Relaxed crystal structures

SrFe2Si2 (I4/mmm), relaxed in PBE:
{"group": "I4/mmm", "cell": {"a": 4.061, "c": 10.406}, "sites": [["Sr", "2a", 0, 0, 0], ["Fe", "4d", 0, 0.5, 0.25], ["Si", "4e", 0, 0, 0.3467]]}

SrRh2As2 (I4/mmm), relaxed in PBE:
{"group": "I4/mmm", "cell": {"a": 4.1, "c": 12.015}, "sites": [["Sr", "2a", 0, 0, 0], ["Rh", "4d", 0, 0.5, 0.25], ["As", "4e", 0, 0, 0.3646]]}

SrRh2Sb2 (P4/nmm), no spin, relaxed in PBE:
{"group": "P4/nmm", "origin": 2, "cell": {"a": 4.622, "c": 10.579}, "sites": [["Sr", "2c", 0.25, 0.25, 0.2515], ["Sb", "2a", 0.75, 0.25, 0], ["Rh", "2b", 0.75, 0.25, 0.5], ["Rh", "2c", 0.25, 0.25, 0.8765], ["Sb", "2c", 0.25, 0.25, 0.6264]]}
